Relaxed structures from a DFT study of SiH3(NiPr2) adsorbed on hydroxylated monoclinic HfO2(-111), with 2.3 terminal OH and 2.3 bridging OH per nm²

They can include metastable forms and reference structures, such as a clean host or a free molecule. Learned potentials proposed many of the starting structures, and made any amorphous part.

A slab (C6H29Hf36NO78Si), relaxed in r2SCAN+rVV10 with the first 45 atoms held:
151
Lattice="11.8704 0 0 -4.9449 11.0328 0 0 0 32" pbc="T T F"
H 5.751 0.775 5.004
H 0.148 4.439 5
H 6.411 8.122 5.001
O 6.536 0.742 5.556
O 0.933 4.409 5.553
O 7.196 8.091 5.554
H 7.313 2.317 5.789
H 1.708 5.995 5.787
H -3.897 9.674 5.787
O 7.827 3.063 6.194
O 2.221 6.74 6.193
O -3.384 10.418 6.194
O 10.59 0.437 6.717
O 4.985 4.115 6.717
O -0.62 7.793 6.717
O 4.18 0.523 6.891
O -1.425 4.201 6.891
O 4.84 7.878 6.891
O 1.743 1.992 7.309
Hf 9.5 2.307 7.263
O 8.008 5.67 7.308
Hf 3.895 5.984 7.263
O 2.403 9.348 7.307
Hf -1.71 9.662 7.263
Hf 6.26 0.164 7.485
O 8.253 0.694 7.528
Hf 3.756 2.563 7.468
Hf 0.655 3.841 7.484
O 2.648 4.372 7.528
Hf -1.849 6.241 7.467
Hf 6.92 7.519 7.484
O -2.957 8.05 7.527
Hf 4.416 9.918 7.467
Hf 0.508 0.409 7.787
Hf 6.774 4.087 7.787
Hf 1.168 7.764 7.787
O 5.817 2.115 8.188
O 0.213 5.793 8.187
O 6.478 9.47 8.187
O -0.555 2.245 8.378
O 5.71 5.923 8.378
O 0.104 9.6 8.378
O 8.502 3.201 8.729
O 2.897 6.879 8.728
O -2.708 10.556 8.728
O 3.693 2.753 9.435
O -1.909 6.443 9.437
O 4.357 10.112 9.428
O 6.601 0.147 9.786
O 1.01 3.812 9.791
O 7.281 7.499 9.798
O 0.211 0.297 9.937
O 6.475 3.983 9.937
O 0.865 7.656 9.944
Hf 5.489 1.977 10.294
Hf -0.118 5.655 10.303
Hf 6.154 9.328 10.295
Hf -0.267 2.269 10.544
Hf 5.999 5.957 10.542
O 4.227 0.412 10.65
O -1.378 4.084 10.613
O 4.884 7.768 10.62
Hf 0.388 9.632 10.584
O 9.622 1.687 10.658
Hf 8.514 3.499 10.748
O 4.016 5.359 10.659
Hf 2.901 7.171 10.745
O -1.582 9.027 10.676
Hf -2.688 10.837 10.755
Hf 8.359 0.128 10.962
Hf 2.757 3.799 10.979
Hf -2.828 7.459 11.008
O 2.425 9.157 11.35
O 1.783 1.769 11.377
O 8.044 5.475 11.374
O 7.23 1.955 11.494
O 1.631 5.625 11.501
O -3.961 9.307 11.499
O 4.559 3.025 11.84
O 5.207 10.389 11.813
O -1.056 6.647 11.86
O -0.277 2.522 12.573
O 5.977 6.18 12.572
O 0.332 9.847 12.626
O 8.8 3.495 12.906
O 3.2 7.189 12.904
O -2.382 10.832 13.005
O 2.424 3.666 13.069
O -3.129 7.349 13.135
O 3.094 11.029 13.056
Hf 1.474 1.674 13.511
Hf 7.726 5.349 13.51
Hf 2.112 9.031 13.481
O 6.225 8.739 13.585
O 5.595 1.433 13.745
Hf 7.597 1.933 13.792
Hf 4.492 3.253 13.798
O -0.002 5.025 13.755
Hf 1.991 5.599 13.806
Hf -3.702 9.288 13.79
Hf 5.127 10.565 13.776
Hf -1.098 6.772 13.879
O 0.208 0.103 13.956
Hf -1.267 3.419 14.043
O 6.514 3.784 14.012
Hf 4.995 7.154 14.011
O 0.91 7.426 13.998
Hf -0.575 10.928 14.144
O 9.658 1.554 14.414
O 4.056 5.259 14.409
O 3.939 9.011 14.549
O 3.266 1.727 14.567
O 9.508 5.246 14.572
O -1.48 8.86 14.586
O 1.229 10.144 15
O 0.424 2.684 15.102
O 6.681 6.423 15.082
H 0.938 3.44 15.497
H 7.167 7.203 15.465
H 1.713 10.863 15.486
O 7.321 1.39 15.74
O 1.71 4.975 15.724
O 7.781 8.796 15.666
H -1.002 7.131 15.998
H -1.002 10.419 16.112
Si -0.997 8.716 16.237
H 8.117 1.361 16.276
H 2.494 4.942 16.279
H -3.443 8.86 16.426
H 0.397 8.716 16.713
H -2.682 6.716 17.134
H 2.284 0.41 17.212
N -2.194 8.69 17.521
H -4.092 10.615 17.835
C -2.625 7.352 18.022
H 7.134 7.876 17.982
C -3.085 10.949 18.089
H -0.306 10.772 18.185
H -0.628 6.65 18.497
C -2.216 9.777 18.541
C 7.847 7.373 18.636
H 7.508 6.345 18.779
H 1.786 0.659 18.886
C -1.607 6.733 18.974
C -0.83 10.246 18.984
H -1.926 5.733 19.278
H -0.212 9.405 19.302
H -2.695 9.343 19.421
H 7.826 7.858 19.614
H -0.93 10.935 19.826
H -1.501 7.337 19.879

A slab (C6H29Hf36NO78Si), relaxed in r2SCAN+rVV10 with the first 45 atoms held:
151
Lattice="11.8704 0 0 -4.9449 11.0328 0 0 0 32" pbc="T T F"
H 5.751 0.775 5.004
H 0.148 4.439 5
H 6.411 8.122 5.001
O 6.536 0.742 5.556
O 0.933 4.409 5.553
O 7.196 8.091 5.554
H 7.313 2.317 5.789
H 1.708 5.995 5.787
H -3.897 9.674 5.787
O 7.827 3.063 6.194
O 2.221 6.74 6.193
O -3.384 10.418 6.194
O 10.59 0.437 6.717
O 4.985 4.115 6.717
O -0.62 7.793 6.717
O 4.18 0.523 6.891
O -1.425 4.201 6.891
O 4.84 7.878 6.891
O 1.743 1.992 7.309
Hf 9.5 2.307 7.263
O 8.008 5.67 7.308
Hf 3.895 5.984 7.263
O 2.403 9.348 7.307
Hf -1.71 9.662 7.263
Hf 6.26 0.164 7.485
O 8.253 0.694 7.528
Hf 3.756 2.563 7.468
Hf 0.655 3.841 7.484
O 2.648 4.372 7.528
Hf -1.849 6.241 7.467
Hf 6.92 7.519 7.484
O -2.957 8.05 7.527
Hf 4.416 9.918 7.467
Hf 0.508 0.409 7.787
Hf 6.774 4.087 7.787
Hf 1.168 7.764 7.787
O 5.817 2.115 8.188
O 0.213 5.793 8.187
O 6.478 9.47 8.187
O -0.555 2.245 8.378
O 5.71 5.923 8.378
O 0.104 9.6 8.378
O 8.502 3.201 8.729
O 2.897 6.879 8.728
O -2.708 10.556 8.728
O 3.693 2.753 9.435
O -1.909 6.443 9.438
O 4.358 10.113 9.428
O 6.601 0.148 9.786
O 1.009 3.813 9.791
O 7.281 7.5 9.798
O 0.212 0.297 9.937
O 6.475 3.983 9.937
O 0.864 7.656 9.944
Hf 5.488 1.977 10.293
Hf -0.118 5.656 10.305
Hf 6.155 9.329 10.295
Hf -0.267 2.269 10.544
Hf 5.998 5.957 10.54
O -1.377 4.084 10.617
O 4.884 7.77 10.62
Hf 0.388 9.632 10.582
O 4.227 0.412 10.651
O 9.623 1.688 10.657
Hf 8.514 3.499 10.748
O 4.015 5.36 10.658
Hf 2.901 7.171 10.745
O -1.583 9.027 10.674
Hf -2.689 10.836 10.757
Hf 8.36 0.129 10.962
Hf 2.756 3.8 10.979
Hf -2.828 7.46 11.009
O 2.426 9.158 11.348
O 1.782 1.769 11.377
O 8.044 5.476 11.374
O 7.23 1.956 11.492
O 1.63 5.626 11.501
O -3.962 9.306 11.505
O 4.557 3.027 11.838
O 5.211 10.391 11.815
O -1.055 6.65 11.864
O -0.278 2.515 12.575
O 5.975 6.183 12.568
O 0.332 9.844 12.623
O 8.801 3.494 12.905
O 3.195 7.189 12.904
O -2.385 10.834 13.003
O 2.42 3.667 13.069
O -3.127 7.35 13.135
O 3.096 11.031 13.054
Hf 1.474 1.672 13.512
Hf 7.723 5.35 13.511
Hf 2.112 9.031 13.479
O 6.226 8.74 13.593
O 5.597 1.437 13.738
Hf 7.598 1.934 13.79
Hf 4.491 3.256 13.796
O -0.005 5.027 13.755
Hf 1.988 5.601 13.805
Hf -3.701 9.284 13.798
Hf 5.127 10.566 13.777
Hf -1.101 6.776 13.883
O 0.212 0.098 13.982
Hf -1.268 3.419 14.043
O 6.512 3.785 14.006
Hf 4.994 7.152 14.01
O 0.906 7.427 14.008
Hf -0.572 10.934 14.136
O 9.659 1.554 14.415
O 4.051 5.259 14.407
O 3.939 9.012 14.546
O 3.266 1.73 14.563
O 9.508 5.246 14.571
O -1.481 8.878 14.588
O 1.238 10.151 14.989
O 0.424 2.687 15.102
O 6.67 6.411 15.074
H 0.938 3.444 15.495
H 7.164 7.194 15.457
H 1.717 10.866 15.484
O 7.32 1.399 15.739
O 1.704 4.982 15.727
O 7.799 8.723 15.664
H -1.073 7.162 16.026
H -0.957 10.449 16.1
Si -0.998 8.75 16.239
H 8.114 1.377 16.279
H 2.488 4.95 16.281
H -3.425 8.697 16.428
H 0.403 8.707 16.691
H 9.048 6.141 17.084
H -2.568 10.825 17.267
N -2.183 8.811 17.536
H 7.694 6.957 17.873
H -0.38 6.599 18.047
C 8.704 6.572 18.026
H 7.178 9.761 17.954
C -2.56 10.13 18.111
C -2.228 7.675 18.506
C -3.974 10.13 18.687
H -0.543 10.694 18.669
H 8.654 5.771 18.766
C -0.855 7.118 18.883
H 0.693 0.12 18.952
C -1.536 10.639 19.12
H -0.185 7.911 19.217
H -2.655 8.089 19.421
H 3.136 0.604 19.472
H -4.059 9.528 19.594
H -0.967 6.399 19.698
H -1.483 9.983 19.992

A slab (C6H29Hf36NO78Si), relaxed in r2SCAN+rVV10 with the first 45 atoms held:
151
Lattice="11.8704 0 0 -4.9449 11.0328 0 0 0 32" pbc="T T F"
H 5.751 0.775 5.004
H 0.148 4.439 5
H 6.411 8.122 5.001
O 6.536 0.742 5.556
O 0.933 4.409 5.553
O 7.196 8.091 5.554
H 7.313 2.317 5.789
H 1.708 5.995 5.787
H -3.897 9.674 5.787
O 7.827 3.063 6.194
O 2.221 6.74 6.193
O -3.384 10.418 6.194
O 10.59 0.437 6.717
O 4.985 4.115 6.717
O -0.62 7.793 6.717
O 4.18 0.523 6.891
O -1.425 4.201 6.891
O 4.84 7.878 6.891
O 1.743 1.992 7.309
Hf 9.5 2.307 7.263
O 8.008 5.67 7.308
Hf 3.895 5.984 7.263
O 2.403 9.348 7.307
Hf -1.71 9.662 7.263
Hf 6.26 0.164 7.485
O 8.253 0.694 7.528
Hf 3.756 2.563 7.468
Hf 0.655 3.841 7.484
O 2.648 4.372 7.528
Hf -1.849 6.241 7.467
Hf 6.92 7.519 7.484
O -2.957 8.05 7.527
Hf 4.416 9.918 7.467
Hf 0.508 0.409 7.787
Hf 6.774 4.087 7.787
Hf 1.168 7.764 7.787
O 5.817 2.115 8.188
O 0.213 5.793 8.187
O 6.478 9.47 8.187
O -0.555 2.245 8.378
O 5.71 5.923 8.378
O 0.104 9.6 8.378
O 8.502 3.201 8.729
O 2.897 6.879 8.728
O -2.708 10.556 8.728
O 3.7 2.765 9.435
O -1.908 6.441 9.433
O 4.359 10.125 9.437
O 6.616 0.147 9.791
O 1.008 3.823 9.787
O 7.272 7.505 9.787
O 0.205 0.301 9.941
O 6.471 3.976 9.939
O 0.864 7.653 9.937
Hf 5.494 1.976 10.297
Hf -0.115 5.652 10.294
Hf 6.147 9.335 10.299
Hf 5.997 5.954 10.543
Hf 0.392 9.632 10.545
O 4.226 0.413 10.618
Hf -0.268 2.278 10.56
O -1.381 4.09 10.619
O 4.883 7.767 10.616
O 9.627 1.68 10.687
O 4.02 5.356 10.675
O -1.586 9.038 10.673
Hf -2.7 10.852 10.75
Hf 8.514 3.494 10.754
Hf 2.905 7.168 10.75
Hf 8.364 0.115 10.997
Hf 2.755 3.794 10.985
Hf -2.851 7.477 10.98
O 1.773 1.795 11.356
O 8.036 5.472 11.354
O 2.428 9.144 11.355
O 7.242 1.952 11.509
O 1.626 5.622 11.503
O -3.977 9.312 11.504
O 4.553 3.004 11.848
O -1.053 6.687 11.841
O 5.208 10.351 11.859
O -0.269 2.549 12.59
O 5.987 6.217 12.574
O 0.374 9.884 12.576
O 8.808 3.538 12.938
O 3.192 7.182 12.911
O -2.404 10.881 12.92
O 2.432 3.659 13.085
O -3.182 7.351 13.071
O 3.071 10.999 13.094
Hf 1.469 1.683 13.508
Hf 7.735 5.365 13.507
Hf 2.127 9.025 13.503
O 5.604 1.39 13.748
Hf 7.604 1.925 13.811
Hf 4.502 3.208 13.81
O -0.013 5.073 13.758
Hf 1.983 5.599 13.804
Hf -1.11 6.903 13.801
O 6.263 8.742 13.773
Hf -3.617 9.287 13.8
Hf 5.149 10.554 13.83
O 0.248 0.094 14.018
O 6.511 3.775 14.001
Hf 5 7.136 14.034
O 0.904 7.447 14.013
Hf -0.596 10.827 14.035
Hf -1.268 3.484 14.068
O 9.68 1.541 14.337
O 4.06 5.243 14.416
O -1.545 8.929 14.413
O 3.268 1.663 14.575
O -2.346 5.39 14.555
O 3.908 8.978 14.552
O 0.448 2.716 15.101
O 6.681 6.388 15.105
O 1.083 10.07 15.105
H 0.958 3.473 15.501
H 7.2 7.134 15.5
H 1.6 10.816 15.5
O 7.34 1.38 15.745
O 1.709 5.007 15.739
O -3.874 8.702 15.746
H 9.719 3.416 16.121
H -3.051 8.633 16.238
H 8.098 1.393 16.345
H 2.514 4.961 16.263
H 4.419 10.657 16.345
H 6.086 9.936 16.367
H 11.208 1.317 16.526
C 5.328 10.493 16.932
C 10.849 0.784 17.413
Si 9.892 3.305 17.606
H 5.033 9.834 17.754
H -4.011 11.004 17.797
H -0.69 3.989 17.892
N 9.802 1.643 18.008
H 8.765 4.054 18.203
H 7.329 0.506 18.317
C 0.184 0.566 18.323
H 0.637 1.518 18.607
H 7.268 2.152 18.945
C 7.652 1.147 19.138
H 11.781 0.025 19.232
C 9.172 1.162 19.256
H 9.505 0.128 19.384
H 7.199 0.784 20.062
H 9.276 2.983 20.435
C 9.627 1.948 20.484
H 10.715 1.959 20.563
H 9.22 1.51 21.398

A slab (C6H29Hf36NO78Si), relaxed in r2SCAN+rVV10 with the first 45 atoms held:
151
Lattice="11.8704 0 0 -4.9449 11.0328 0 0 0 32" pbc="T T F"
H 5.751 0.775 5.004
H 0.148 4.439 5
H 6.411 8.122 5.001
O 6.536 0.742 5.556
O 0.933 4.409 5.553
O 7.196 8.091 5.554
H 7.313 2.317 5.789
H 1.708 5.995 5.787
H -3.897 9.674 5.787
O 7.827 3.063 6.194
O 2.221 6.74 6.193
O -3.384 10.418 6.194
O 10.59 0.437 6.717
O 4.985 4.115 6.717
O -0.62 7.793 6.717
O 4.18 0.523 6.891
O -1.425 4.201 6.891
O 4.84 7.878 6.891
O 1.743 1.992 7.309
Hf 9.5 2.307 7.263
O 8.008 5.67 7.308
Hf 3.895 5.984 7.263
O 2.403 9.348 7.307
Hf -1.71 9.662 7.263
Hf 6.26 0.164 7.485
O 8.253 0.694 7.528
Hf 3.756 2.563 7.468
Hf 0.655 3.841 7.484
O 2.648 4.372 7.528
Hf -1.849 6.241 7.467
Hf 6.92 7.519 7.484
O -2.957 8.05 7.527
Hf 4.416 9.918 7.467
Hf 0.508 0.409 7.787
Hf 6.774 4.087 7.787
Hf 1.168 7.764 7.787
O 5.817 2.115 8.188
O 0.213 5.793 8.187
O 6.478 9.47 8.187
O -0.555 2.245 8.378
O 5.71 5.923 8.378
O 0.104 9.6 8.378
O 8.502 3.201 8.729
O 2.897 6.879 8.728
O -2.708 10.556 8.728
O 3.699 2.766 9.435
O -1.906 6.446 9.434
O 4.36 10.123 9.437
O 6.616 0.147 9.79
O 1.009 3.825 9.785
O 7.272 7.506 9.791
O 0.206 0.3 9.941
O 6.47 3.977 9.94
O 0.865 7.654 9.938
Hf 5.492 1.977 10.296
Hf -0.114 5.655 10.295
Hf 6.146 9.336 10.306
Hf -0.266 2.277 10.547
Hf 0.392 9.633 10.541
O 4.223 0.414 10.615
O -1.38 4.091 10.614
Hf 5.996 5.957 10.552
O 4.883 7.767 10.616
O 9.629 1.681 10.68
Hf 8.512 3.495 10.748
O 4.02 5.356 10.675
O -1.587 9.037 10.673
Hf 2.908 7.167 10.753
Hf -2.7 10.851 10.751
Hf 8.37 0.115 10.995
Hf 2.755 3.795 10.986
Hf -2.85 7.476 10.985
O 8.036 5.474 11.348
O 1.771 1.795 11.358
O 2.428 9.144 11.356
O 7.239 1.951 11.505
O 1.628 5.625 11.504
O -3.976 9.307 11.51
O 4.55 3.007 11.846
O -1.054 6.684 11.849
O 5.209 10.353 11.867
O -0.272 2.548 12.577
O 5.982 6.216 12.586
O 0.369 9.888 12.569
O 8.81 3.525 12.914
O 3.203 7.18 12.921
O -2.408 10.88 12.92
O 2.431 3.663 13.087
O -3.178 7.339 13.084
O 3.082 11.016 13.089
Hf 1.469 1.681 13.512
Hf 7.744 5.353 13.496
Hf 2.12 9.028 13.495
O 5.593 1.394 13.738
Hf 7.591 1.93 13.793
Hf 4.497 3.211 13.81
O -0.004 5.074 13.755
Hf 1.989 5.603 13.808
Hf -1.111 6.89 13.811
O 6.252 8.745 13.778
Hf -3.624 9.286 13.803
Hf 5.143 10.566 13.855
O 0.242 0.099 13.989
Hf -1.257 3.47 14.037
O 6.51 3.769 13.991
O 0.903 7.449 14.017
Hf -0.602 10.826 14.03
Hf 5.008 7.14 14.07
O 9.66 1.58 14.405
O 4.064 5.241 14.433
O -1.55 8.926 14.413
O 3.886 8.999 14.539
O 3.262 1.664 14.575
O -2.336 5.34 14.569
O 0.419 2.713 15.104
O 6.733 6.351 15.08
O 1.081 10.087 15.083
H 0.936 3.459 15.505
H 7.24 7.086 15.499
H 1.605 10.844 15.466
O 7.308 1.33 15.722
O 1.716 5.02 15.747
O -3.901 8.732 15.75
H 8.111 1.265 16.247
H 2.534 4.953 16.247
H 5.369 10.335 16.224
H -3.105 8.714 16.288
H 5.477 7.902 16.409
H 3.32 7.392 16.769
H 1.327 8.876 17.008
Si 5.321 9.157 17.179
H 1.019 7.16 17.294
C 1.528 8.045 17.682
C 3.022 7.746 17.765
N 3.858 8.934 18.036
H 7.411 0.232 18.111
H 6.464 9.406 18.085
H 9.117 0.598 18.428
H 2.686 5.745 18.531
H 4.351 6.331 18.746
H 1.102 8.265 18.664
C 3.298 6.621 18.761
C 8.208 0.153 18.85
C 3.512 9.729 19.228
H 2.572 9.322 19.609
H 7.935 0.747 19.726
H 3.045 6.938 19.776
H 5.481 10.109 20.081
C 4.543 9.62 20.352
H 4.761 8.577 20.583
H 4.167 10.105 21.255
